Relaxed structures from a DFT study of BuPO3H2 adsorbed on amorphous Si2N2O with 1.7 NH2, 3.4 OH and 3.4 NH per nm²

They can include metastable forms and reference structures, such as a clean host or a free molecule. Learned potentials proposed many of the starting structures, and made any amorphous part.

A slab (C4H35N38O21PSi35), relaxed in r2SCAN+rVV10 with the first 43 atoms held:
134
Lattice="10.922 0 0 0.0679 10.7905 0 0 0 36" pbc="T T F"
H 0.708 9.594 5
H 10.115 7.177 5.79
N 0.896 10.101 5.853
H 7.609 5.787 5.981
H 4.85 7.588 6.139
H 3.106 3.447 6.18
H 0.412 4.178 6.151
H 6.426 8.573 6.28
H 3.903 5.499 6.486
H 7.761 3.693 6.649
O 9.733 1.228 6.785
H 4.053 0.94 6.923
N 7.094 8.241 6.956
Si 10.594 10.637 6.956
N 2.712 3.195 7.079
Si 4.576 6.609 7.206
Si 7.427 6.565 7.23
Si 10.137 7.73 7.165
N 9.49 9.339 7.226
N 7.232 0.273 7.261
Si 1.631 9.395 7.302
H 3.095 9.39 7.338
N 7.762 3.068 7.436
Si 1.142 3.917 7.402
H 6.286 0.528 7.525
Si 8.35 1.5 7.583
N 0.922 7.84 7.628
Si 3.59 1.934 7.909
Si 7.85 9.495 7.861
N 6.018 6.035 8.082
N 8.939 6.819 8.06
N 0.775 10.541 8.269
N 3.588 7.161 8.469
O 0.424 2.97 8.571
N 1.164 5.246 8.554
Si 1.85 6.815 8.665
O 4.874 2.335 8.835
O 2.588 1.441 9.069
Si 8.107 3.356 9.133
N 8.503 1.684 9.304
N 9.365 4.446 9.44
Si 9.002 6.091 9.548
Si 0.161 4.258 9.594
Si 1.456 0.441 9.609
N 7.66 9.655 9.61
Si 6.164 5.468 9.731
N 6.687 3.829 9.952
Si 3.831 7.175 10.187
Si 7.769 0.535 10.255
Si 5.567 2.567 10.289
O 10.337 6.616 10.285
N 2.099 7.257 10.346
O 2.446 10.034 10.271
N 7.525 6.31 10.393
O 4.797 5.893 10.499
N 0.434 1.039 10.891
N 6.263 1.102 10.956
O 4.38 8.375 11.14
Si 1.804 8.781 11.068
N 0.135 9.111 11.105
O 4.603 3.366 11.302
N 0.424 4.021 11.319
Si 7.964 9.203 11.316
N 8.798 10.724 11.538
Si 10.424 7.634 11.556
Si 10.465 10.623 11.699
Si 0.841 2.422 11.866
Si 8.007 6.407 12.038
N 8.827 7.911 11.982
N 2.462 2.232 12.319
Si 5.92 0.173 12.436
N 6.627 9.324 12.4
Si 3.69 3.374 12.608
Si 10.738 5.056 12.716
N 0.368 6.725 12.699
N 2.306 8.672 12.722
Si 3.979 8.977 12.658
N 8.98 5.15 12.764
N 4.308 10.681 12.75
O 3.181 4.819 13.121
O 10.898 2.166 13.248
N 6.867 6.443 13.29
O 10.712 10.504 13.34
Si 3.249 1.131 13.414
O 6.617 0.987 13.675
Si 6.432 8.084 13.675
O 6.745 3.699 13.782
Si 1.379 7.65 13.761
N 4.373 2.418 13.889
N 4.766 8.196 13.943
Si 7.679 5.02 13.975
N 0.612 4.559 14.153
Si 0.321 0.933 14.261
H 10.902 9.228 14.315
Si 6.029 2.346 14.363
H 4.245 7.437 14.375
N 2.015 0.707 14.512
Si 2.241 4.998 14.477
H 0.277 3.733 14.623
N 2.327 6.672 14.796
O 0.452 8.522 14.817
O 7.354 8.47 14.977
H 7.616 9.393 15.154
H 2.225 0.089 15.287
H 3.33 3.368 15.458
N 8.101 5.101 15.601
O 10.542 1.072 15.686
O 2.823 4.149 15.733
H 2.251 6.924 15.774
H 9.717 0.576 15.92
N 6.335 2.177 16.023
H 8.794 5.737 15.962
H 7.995 4.273 16.168
H 6.788 1.342 16.366
H 10.908 8.718 16.373
H 7.766 7.95 16.521
O 8.622 10.342 16.47
H 5.87 2.702 16.743
O 10.613 8.926 17.303
O 8.236 8.007 17.395
P 9.104 9.323 17.462
H 7.313 0.456 18.824
C 9.001 9.871 19.157
H 6.862 9.651 19.335
H 9.771 10.637 19.287
C 7.619 10.423 19.505
H 9.268 9.029 19.801
H 5.877 1.565 20.622
C 7.465 0.126 20.945
H 8.244 0.877 21.113
H 5.378 10.767 21.13
C 6.101 0.716 21.272
H 7.754 10.087 21.625
H 6.051 1.064 22.304

A slab (C4H35N38O21PSi35), relaxed in r2SCAN+rVV10 with the first 43 atoms held:
134
Lattice="10.922 0 0 0.0679 10.7905 0 0 0 36" pbc="T T F"
H 0.708 9.594 5
H 10.115 7.177 5.79
N 0.896 10.101 5.853
H 7.609 5.787 5.981
H 4.85 7.588 6.139
H 3.106 3.447 6.18
H 0.412 4.178 6.151
H 6.426 8.573 6.28
H 3.903 5.499 6.486
H 7.761 3.693 6.649
O 9.733 1.228 6.785
H 4.053 0.94 6.923
N 7.094 8.241 6.956
Si 10.594 10.637 6.956
N 2.712 3.195 7.079
Si 4.576 6.609 7.206
Si 7.427 6.565 7.23
Si 10.137 7.73 7.165
N 9.49 9.339 7.226
N 7.232 0.273 7.261
Si 1.631 9.395 7.302
H 3.095 9.39 7.338
N 7.762 3.068 7.436
Si 1.142 3.917 7.402
H 6.286 0.528 7.525
Si 8.35 1.5 7.583
N 0.922 7.84 7.628
Si 3.59 1.934 7.909
Si 7.85 9.495 7.861
N 6.018 6.035 8.082
N 8.939 6.819 8.06
N 0.775 10.541 8.269
N 3.588 7.161 8.469
O 0.424 2.97 8.571
N 1.164 5.246 8.554
Si 1.85 6.815 8.665
O 4.874 2.335 8.835
O 2.588 1.441 9.069
Si 8.107 3.356 9.133
N 8.503 1.684 9.304
N 9.365 4.446 9.44
Si 9.002 6.091 9.548
Si 0.161 4.258 9.594
Si 1.458 0.441 9.608
N 7.649 9.661 9.613
Si 6.163 5.466 9.728
N 6.686 3.828 9.954
Si 3.832 7.173 10.188
Si 7.763 0.54 10.256
Si 5.564 2.568 10.29
O 10.335 6.606 10.293
N 2.103 7.257 10.347
O 2.452 10.035 10.27
N 7.522 6.312 10.385
O 4.796 5.889 10.497
N 0.431 1.042 10.884
N 6.261 1.111 10.973
Si 1.797 8.782 11.063
N 0.128 9.108 11.058
O 4.396 8.361 11.153
O 4.587 3.367 11.289
N 0.414 4.018 11.325
Si 7.957 9.216 11.323
N 8.796 10.733 11.537
Si 10.422 7.642 11.552
Si 10.465 10.614 11.674
Si 0.828 2.416 11.876
Si 8.001 6.422 12.025
N 8.823 7.921 11.972
N 2.451 2.224 12.33
N 6.632 9.341 12.424
Si 5.927 0.186 12.46
Si 3.675 3.374 12.597
Si 3.972 8.988 12.647
Si 10.738 5.079 12.715
N 0.364 6.746 12.702
N 2.302 8.686 12.714
N 8.975 5.169 12.763
N 4.316 10.683 12.786
O 3.181 4.819 13.108
O 10.9 2.133 13.27
N 6.85 6.474 13.27
O 10.734 10.454 13.295
Si 3.242 1.137 13.436
O 6.612 1.015 13.705
Si 6.459 8.111 13.72
O 6.804 3.721 13.784
Si 1.367 7.679 13.782
N 4.378 2.431 13.872
Si 7.676 5.088 13.978
N 4.753 8.208 13.971
N 0.614 4.566 14.144
Si 0.334 0.854 14.232
H 4.275 7.343 14.239
Si 6.029 2.399 14.334
N 2.013 0.698 14.536
H 0.34 3.679 14.536
Si 2.246 5.016 14.468
H 10.737 9.047 14.541
N 2.363 6.685 14.763
O 0.493 8.469 14.909
O 7.321 8.427 15.05
H 2.256 0.058 15.289
H 4.28 9.007 15.324
H 3.264 3.357 15.54
H 9.567 0.597 15.647
O 10.473 0.917 15.65
N 8.026 5.313 15.623
O 2.809 4.185 15.742
H 2.301 6.957 15.738
H 6.974 9.122 15.665
H 8.216 6.277 15.877
N 6.239 2.322 16.049
H 8.691 4.7 16.074
O 3.852 9.429 16.153
H 6.799 1.539 16.375
H 6.526 3.185 16.495
H 4.89 1.604 16.704
O 6.251 10.211 16.671
O 4.183 0.952 17.038
P 4.814 10.274 17.07
H 4.743 8.614 18.738
C 4.499 9.681 18.728
H 3.424 9.768 18.914
H 6.371 10.36 19.544
H 4.983 0.709 19.741
C 5.306 10.435 19.783
H 5.309 8.844 21.226
C 5.061 9.91 21.193
H 3.994 9.984 21.424
H 6.941 10.577 22.04
H 5.551 0.934 22.239
C 5.871 10.662 22.24
H 5.686 10.275 23.243

A slab (C4H35N38O21PSi35), relaxed in r2SCAN+rVV10 with the first 43 atoms held:
134
Lattice="10.922 0 0 0.0679 10.7905 0 0 0 36" pbc="T T F"
H 0.708 9.594 5
H 10.115 7.177 5.79
N 0.896 10.101 5.853
H 7.609 5.787 5.981
H 4.85 7.588 6.139
H 3.106 3.447 6.18
H 0.412 4.178 6.151
H 6.426 8.573 6.28
H 3.903 5.499 6.486
H 7.761 3.693 6.649
O 9.733 1.228 6.785
H 4.053 0.94 6.923
N 7.094 8.241 6.956
Si 10.594 10.637 6.956
N 2.712 3.195 7.079
Si 4.576 6.609 7.206
Si 7.427 6.565 7.23
Si 10.137 7.73 7.165
N 9.49 9.339 7.226
N 7.232 0.273 7.261
Si 1.631 9.395 7.302
H 3.095 9.39 7.338
N 7.762 3.068 7.436
Si 1.142 3.917 7.402
H 6.286 0.528 7.525
Si 8.35 1.5 7.583
N 0.922 7.84 7.628
Si 3.59 1.934 7.909
Si 7.85 9.495 7.861
N 6.018 6.035 8.082
N 8.939 6.819 8.06
N 0.775 10.541 8.269
N 3.588 7.161 8.469
O 0.424 2.97 8.571
N 1.164 5.246 8.554
Si 1.85 6.815 8.665
O 4.874 2.335 8.835
O 2.588 1.441 9.069
Si 8.107 3.356 9.133
N 8.503 1.684 9.304
N 9.365 4.446 9.44
Si 9.002 6.091 9.548
Si 0.161 4.258 9.594
Si 1.456 0.441 9.609
N 7.66 9.656 9.61
Si 6.164 5.468 9.731
N 6.687 3.829 9.952
Si 3.831 7.175 10.186
Si 7.769 0.535 10.255
Si 5.567 2.567 10.289
O 10.336 6.615 10.286
N 2.099 7.257 10.346
O 2.446 10.034 10.27
N 7.525 6.31 10.393
O 4.797 5.893 10.499
N 0.433 1.039 10.891
N 6.263 1.103 10.957
O 4.381 8.375 11.139
Si 1.804 8.78 11.067
N 0.134 9.111 11.103
O 4.602 3.365 11.301
N 0.424 4.021 11.319
Si 7.964 9.203 11.315
N 8.797 10.724 11.539
Si 10.424 7.634 11.557
Si 10.465 10.623 11.699
Si 0.839 2.421 11.866
Si 8.008 6.406 12.039
N 8.827 7.911 11.982
N 2.46 2.23 12.319
Si 5.918 0.172 12.436
N 6.626 9.323 12.399
Si 3.689 3.373 12.607
Si 10.739 5.056 12.716
N 0.368 6.725 12.7
N 2.306 8.672 12.72
Si 3.979 8.977 12.657
N 4.306 10.681 12.75
N 8.981 5.149 12.763
O 3.18 4.817 13.119
O 10.896 2.164 13.248
N 6.869 6.443 13.292
O 10.712 10.5 13.339
Si 3.247 1.131 13.414
O 6.615 0.984 13.678
Si 6.43 8.084 13.673
O 6.744 3.697 13.774
Si 1.382 7.65 13.761
N 4.372 2.417 13.888
N 4.766 8.195 13.941
Si 7.68 5.016 13.973
N 0.613 4.558 14.152
Si 0.318 0.931 14.261
H 10.904 9.224 14.325
Si 6.028 2.346 14.361
H 4.244 7.437 14.373
N 2.012 0.708 14.512
Si 2.242 4.996 14.476
H 0.275 3.736 14.626
N 2.33 6.671 14.794
O 0.462 8.521 14.823
O 7.351 8.474 14.974
H 7.602 9.396 15.164
H 2.223 0.096 15.291
H 3.329 3.365 15.458
N 8.104 5.083 15.598
O 10.534 1.07 15.684
O 2.824 4.148 15.732
H 2.252 6.921 15.772
H 9.726 0.558 15.934
N 6.332 2.183 16.021
H 8.789 5.719 15.974
H 7.983 4.255 16.163
H 6.79 1.355 16.372
H 7.892 7.893 16.417
H 0.083 8.755 16.402
O 8.649 10.302 16.508
H 5.874 2.717 16.739
O 8.415 7.886 17.265
O 10.709 8.978 17.328
P 9.171 9.258 17.453
H 7.104 0.054 18.878
C 8.963 9.686 19.173
H 6.875 9.159 19.258
H 9.618 10.539 19.374
C 7.509 10.016 19.509
H 9.328 8.848 19.773
H 5.44 0.762 20.7
C 7.312 10.381 20.975
H 5.211 9.858 21.08
H 7.883 0.445 21.223
C 5.861 10.709 21.297
H 7.654 9.551 21.602
H 5.664 0.177 22.349

A slab (C4H35N38O21PSi35), relaxed in r2SCAN+rVV10 with the first 43 atoms held:
134
Lattice="10.922 0 0 0.0679 10.7905 0 0 0 36" pbc="T T F"
H 0.708 9.594 5
H 10.115 7.177 5.79
N 0.896 10.101 5.853
H 7.609 5.787 5.981
H 4.85 7.588 6.139
H 3.106 3.447 6.18
H 0.412 4.178 6.151
H 6.426 8.573 6.28
H 3.903 5.499 6.486
H 7.761 3.693 6.649
O 9.733 1.228 6.785
H 4.053 0.94 6.923
N 7.094 8.241 6.956
Si 10.594 10.637 6.956
N 2.712 3.195 7.079
Si 4.576 6.609 7.206
Si 7.427 6.565 7.23
Si 10.137 7.73 7.165
N 9.49 9.339 7.226
N 7.232 0.273 7.261
Si 1.631 9.395 7.302
H 3.095 9.39 7.338
N 7.762 3.068 7.436
Si 1.142 3.917 7.402
H 6.286 0.528 7.525
Si 8.35 1.5 7.583
N 0.922 7.84 7.628
Si 3.59 1.934 7.909
Si 7.85 9.495 7.861
N 6.018 6.035 8.082
N 8.939 6.819 8.06
N 0.775 10.541 8.269
N 3.588 7.161 8.469
O 0.424 2.97 8.571
N 1.164 5.246 8.554
Si 1.85 6.815 8.665
O 4.874 2.335 8.835
O 2.588 1.441 9.069
Si 8.107 3.356 9.133
N 8.503 1.684 9.304
N 9.365 4.446 9.44
Si 9.002 6.091 9.548
Si 0.161 4.258 9.594
Si 1.453 0.443 9.609
N 7.654 9.662 9.618
Si 6.162 5.468 9.728
N 6.689 3.831 9.952
Si 3.831 7.179 10.186
Si 7.771 0.541 10.266
Si 5.57 2.568 10.288
O 10.33 6.614 10.296
N 2.099 7.259 10.346
O 2.441 10.037 10.273
N 7.523 6.312 10.385
O 4.797 5.897 10.498
N 0.42 1.042 10.881
N 6.276 1.12 10.993
O 4.389 8.377 11.136
Si 1.794 8.782 11.067
N 0.124 9.112 11.084
O 4.594 3.385 11.274
N 0.419 4.028 11.319
Si 7.959 9.211 11.329
Si 10.418 7.642 11.562
N 8.794 10.729 11.551
Si 10.465 10.62 11.701
Si 0.824 2.422 11.853
Si 8.001 6.409 12.026
N 8.818 7.913 11.988
N 2.452 2.234 12.279
N 6.64 9.33 12.44
Si 5.927 0.176 12.471
Si 3.662 3.39 12.563
Si 10.743 5.076 12.715
N 0.361 6.746 12.711
N 2.3 8.683 12.716
Si 3.972 8.978 12.65
N 4.311 10.681 12.735
N 8.984 5.16 12.756
O 3.165 4.832 13.081
O 10.912 2.162 13.252
N 6.842 6.428 13.265
O 10.73 10.486 13.327
Si 3.245 1.133 13.364
Si 6.414 8.071 13.696
O 6.564 0.982 13.762
N 4.363 2.436 13.833
O 6.868 3.651 13.786
Si 1.369 7.681 13.783
N 4.748 8.191 13.937
Si 7.69 5.051 13.963
Si 0.342 0.907 14.243
N 0.611 4.57 14.151
Si 5.998 2.395 14.333
H 4.203 7.446 14.371
N 2.039 0.696 14.479
Si 2.245 5.016 14.452
H 0.333 3.688 14.55
H 10.799 9.117 14.565
N 2.353 6.681 14.779
O 0.516 8.486 14.921
O 7.243 8.376 15.072
H 7.908 9.101 15.162
H 2.31 10.778 15.175
H 3.348 3.373 15.375
N 8.024 5.245 15.618
O 10.569 1.061 15.671
O 2.843 4.142 15.685
H 9.773 0.488 15.844
H 2.214 6.915 15.756
H 8.28 6.184 15.896
N 6.12 2.476 16.074
H 8.635 4.574 16.067
O 8.704 10.224 16.12
H 6.335 3.427 16.371
H 5.264 2.205 16.547
H 6.58 9.018 16.586
H 7.093 1.596 17.039
O 6.607 9.599 17.385
P 7.975 10.393 17.423
O 7.579 1.079 17.781
H 10.842 10.206 17.918
H 8.99 8.718 18.716
C 8.926 9.806 18.815
H 10.172 0.727 18.907
C 10.324 10.427 18.856
H 2.17 10.268 19.12
H 8.364 10.017 19.729
H 0.297 8.829 19.979
C 0.233 9.921 20.028
C 1.633 10.52 20.037
H 1.524 0.819 20.104
H 2.221 10.155 20.88
H 10.643 10.157 20.967
